Relaxed structures: MnFeCo4Ga2

Biaxial strain was applied to MnFeCo4Ga2 in the (11-20) plane. Positive strain is tensile. The atoms and the rest of the lattice relaxed, so that the only stress is the imposed one.

MnFeCo4Ga2 (R3m), spin-polarized, relaxed in PBEsol:
{"group": "R3m", "cell": {"a": 3.983, "c": 39.179}, "sites": [["Co", "3a", 0, 0, 0.0609], ["Co", "3a", 0, 0, 0.1884], ["Co", "3a", 0, 0, 0.3133], ["Co", "3a", 0, 0, 0.4373], ["Co", "3a", 0, 0, 0.5629], ["Co", "3a", 0, 0, 0.6875], ["Co", "3a", 0, 0, 0.8126], ["Co", "3a", 0, 0, 0.9367], ["Fe", "3a", 0, 0, 0.2503], ["Fe", "3a", 0, 0, 0.375], ["Ga", "3a", 0, 0, 0.1267], ["Ga", "3a", 0, 0, 0.6252], ["Ga", "3a", 0, 0, 0.7489], ["Ga", "3a", 0, 0, 0.8745], ["Mn", "3a", 0, 0, 0.5002], ["Mn", "3a", 0, 0, 0.9993]]}

MnFeCo4Ga2 (R3m), spin-polarized, relaxed in r2SCAN:
{"group": "R3m", "cell": {"a": 4.014, "c": 39.584}, "sites": [["Co", "3a", 0, 0, 0.0636], ["Co", "3a", 0, 0, 0.1879], ["Co", "3a", 0, 0, 0.3121], ["Co", "3a", 0, 0, 0.4369], ["Co", "3a", 0, 0, 0.5627], ["Co", "3a", 0, 0, 0.6872], ["Co", "3a", 0, 0, 0.8114], ["Co", "3a", 0, 0, 0.9385], ["Fe", "3a", 0, 0, 0.6253], ["Fe", "3a", 0, 0, 0.7498], ["Ga", "3a", 0, 0, 0.1256], ["Ga", "3a", 0, 0, 0.2509], ["Ga", "3a", 0, 0, 0.3747], ["Ga", "3a", 0, 0, 0.8731], ["Mn", "3a", 0, 0, 0.0008], ["Mn", "3a", 0, 0, 0.4994]]}

MnFeCo4Ga2 (R3m), +1.2% biaxial strain in the (11-20) plane, spin-polarized, relaxed in PBEsol:
{"group": "Cm", "cell": {"a": 6.981, "b": 3.95, "c": 13.42, "beta": 99.99}, "sites": [["Co", "2a", 0.0627, 0.5, 0.6879], ["Co", "2a", 0.0635, 0, 0.19], ["Co", "2a", 0.1864, 0.5, 0.06], ["Co", "2a", 0.1877, 0, 0.5619], ["Co", "2a", 0.3118, 0.5, 0.4347], ["Co", "2a", 0.3121, 0, 0.9375], ["Co", "2a", 0.4367, 0, 0.3112], ["Co", "2a", 0.4394, 0.5, 0.8177], ["Fe", "2a", 0.125, 0.5, 0.8751], ["Fe", "2a", 0.2497, 0.5, 0.2492], ["Ga", "2a", 0.1252, 0, 0.3763], ["Ga", "2a", 0.251, 0, 0.7534], ["Ga", "2a", 0.3739, 0.5, 0.6195], ["Ga", "2a", 0.3747, 0, 0.1243], ["Mn", "2a", 0.0003, 0, 0.0021], ["Mn", "2a", 0.4999, 0, 0.4992]]}

MnFeCo4Ga2 (R3m), +2.4% biaxial strain in the (11-20) plane, spin-polarized, relaxed in PBEsol:
{"group": "Cm", "cell": {"a": 7.064, "b": 3.917, "c": 13.579, "beta": 99.99}, "sites": [["Co", "2a", 0.0628, 0.5, 0.6878], ["Co", "2a", 0.0637, 0, 0.1902], ["Co", "2a", 0.1861, 0.5, 0.06], ["Co", "2a", 0.1881, 0, 0.5616], ["Co", "2a", 0.3116, 0, 0.9376], ["Co", "2a", 0.3118, 0.5, 0.4345], ["Co", "2a", 0.4363, 0, 0.311], ["Co", "2a", 0.4396, 0.5, 0.8182], ["Fe", "2a", 0.1251, 0.5, 0.8754], ["Fe", "2a", 0.2497, 0.5, 0.2491], ["Ga", "2a", 0.1249, 0, 0.3762], ["Ga", "2a", 0.2509, 0, 0.7537], ["Ga", "2a", 0.3746, 0, 0.1243], ["Ga", "2a", 0.3747, 0.5, 0.619], ["Mn", "2a", 0, 0, 0.0023], ["Mn", "2a", 0.0001, 0.5, 0.499]]}

MnFeCo4Ga2 (R3m), +2.4% biaxial strain in the (11-20) plane, spin-polarized, relaxed in r2SCAN:
{"group": "Cm", "cell": {"a": 7.118, "b": 3.957, "c": 13.718, "beta": 99.96}, "sites": [["Co", "2a", 0.0627, 0.5, 0.6882], ["Co", "2a", 0.0635, 0, 0.1912], ["Co", "2a", 0.1873, 0.5, 0.0621], ["Co", "2a", 0.1888, 0, 0.5636], ["Co", "2a", 0.3111, 0, 0.9365], ["Co", "2a", 0.3113, 0.5, 0.4332], ["Co", "2a", 0.4366, 0, 0.3102], ["Co", "2a", 0.4388, 0.5, 0.8166], ["Fe", "2a", 0.1249, 0.5, 0.8767], ["Fe", "2a", 0.2499, 0.5, 0.2492], ["Ga", "2a", 0.1252, 0, 0.3768], ["Ga", "2a", 0.2506, 0, 0.7535], ["Ga", "2a", 0.3744, 0.5, 0.6179], ["Ga", "2a", 0.3746, 0, 0.1238], ["Mn", "2a", 0.0004, 0, 0.0027], ["Mn", "2a", 0.5, 0, 0.4979]]}

MnFeCo4Ga2 (R3m), +3.6% biaxial strain in the (11-20) plane, spin-polarized, relaxed in PBEsol:
{"group": "Cm", "cell": {"a": 7.147, "b": 3.884, "c": 13.738, "beta": 99.99}, "sites": [["Co", "2a", 0.0629, 0.5, 0.6876], ["Co", "2a", 0.0639, 0, 0.1904], ["Co", "2a", 0.186, 0.5, 0.0601], ["Co", "2a", 0.1886, 0, 0.5612], ["Co", "2a", 0.311, 0, 0.9377], ["Co", "2a", 0.3119, 0.5, 0.4343], ["Co", "2a", 0.4359, 0, 0.3109], ["Co", "2a", 0.4396, 0.5, 0.8189], ["Fe", "2a", 0.125, 0.5, 0.8756], ["Fe", "2a", 0.2497, 0.5, 0.2491], ["Ga", "2a", 0.1245, 0, 0.376], ["Ga", "2a", 0.2506, 0, 0.754], ["Ga", "2a", 0.3746, 0, 0.1244], ["Ga", "2a", 0.3757, 0.5, 0.6184], ["Mn", "2a", 0.0004, 0.5, 0.4988], ["Mn", "2a", 0.4997, 0.5, 0.0025]]}

MnFeCo4Ga2 (R3m), +3.6% biaxial strain in the (11-20) plane, spin-polarized, relaxed in r2SCAN:
{"group": "Cm", "cell": {"a": 7.202, "b": 3.929, "c": 13.879, "beta": 99.96}, "sites": [["Co", "2a", 0.0625, 0.5, 0.6882], ["Co", "2a", 0.0633, 0, 0.1914], ["Co", "2a", 0.1871, 0.5, 0.0624], ["Co", "2a", 0.1895, 0, 0.5635], ["Co", "2a", 0.3102, 0, 0.9367], ["Co", "2a", 0.3115, 0.5, 0.4325], ["Co", "2a", 0.4367, 0, 0.3098], ["Co", "2a", 0.4389, 0.5, 0.8175], ["Fe", "2a", 0.1244, 0.5, 0.877], ["Fe", "2a", 0.25, 0.5, 0.2491], ["Ga", "2a", 0.1253, 0, 0.3767], ["Ga", "2a", 0.2503, 0, 0.7539], ["Ga", "2a", 0.3744, 0, 0.1237], ["Ga", "2a", 0.3754, 0.5, 0.6171], ["Mn", "2a", 0.0005, 0.5, 0.4977], ["Mn", "2a", 0.4999, 0.5, 0.0028]]}

MnFeCo4Ga2 (R3m), +3.6% biaxial strain in the (11-20) plane, other dimensions held, spin-polarized, relaxed in PBEsol:
{"group": "Cm", "cell": {"a": 7.147, "b": 3.983, "c": 13.738, "beta": 99.99}, "sites": [["Co", "2a", 0.0604, 0, 0.1812], ["Co", "2a", 0.0637, 0.5, 0.6891], ["Co", "2a", 0.1884, 0, 0.5661], ["Co", "2a", 0.1884, 0.5, 0.0624], ["Co", "2a", 0.3118, 0.5, 0.4383], ["Co", "2a", 0.3138, 0, 0.94], ["Co", "2a", 0.4363, 0.5, 0.8095], ["Co", "2a", 0.4372, 0, 0.3123], ["Fe", "2a", 0.2503, 0, 0.751], ["Fe", "2a", 0.3749, 0, 0.1242], ["Ga", "2a", 0.1253, 0.5, 0.8757], ["Ga", "2a", 0.1255, 0, 0.3819], ["Ga", "2a", 0.2491, 0.5, 0.2458], ["Ga", "2a", 0.3751, 0.5, 0.6238], ["Mn", "2a", 0.4999, 0.5, 0.9975], ["Mn", "2a", 0.4999, 0, 0.5013]]}

MnFeCo4Ga2 (R3m), +3.6% biaxial strain in the (11-20) plane, other dimensions held, spin-polarized, relaxed in r2SCAN:
{"group": "Cm", "cell": {"a": 7.202, "b": 4.014, "c": 13.879, "beta": 99.96}, "sites": [["Co", "2a", 0.0627, 0.5, 0.6885], ["Co", "2a", 0.0633, 0, 0.1916], ["Co", "2a", 0.187, 0.5, 0.0624], ["Co", "2a", 0.1892, 0, 0.5643], ["Co", "2a", 0.3107, 0, 0.9365], ["Co", "2a", 0.3114, 0.5, 0.4321], ["Co", "2a", 0.4367, 0, 0.3095], ["Co", "2a", 0.439, 0.5, 0.8172], ["Fe", "2a", 0.1248, 0.5, 0.8771], ["Fe", "2a", 0.2498, 0.5, 0.249], ["Ga", "2a", 0.1256, 0, 0.3771], ["Ga", "2a", 0.2508, 0, 0.7541], ["Ga", "2a", 0.3742, 0, 0.1234], ["Ga", "2a", 0.3743, 0.5, 0.6167], ["Mn", "2a", 0.0001, 0, 0.0026], ["Mn", "2a", 0.0002, 0.5, 0.4977]]}
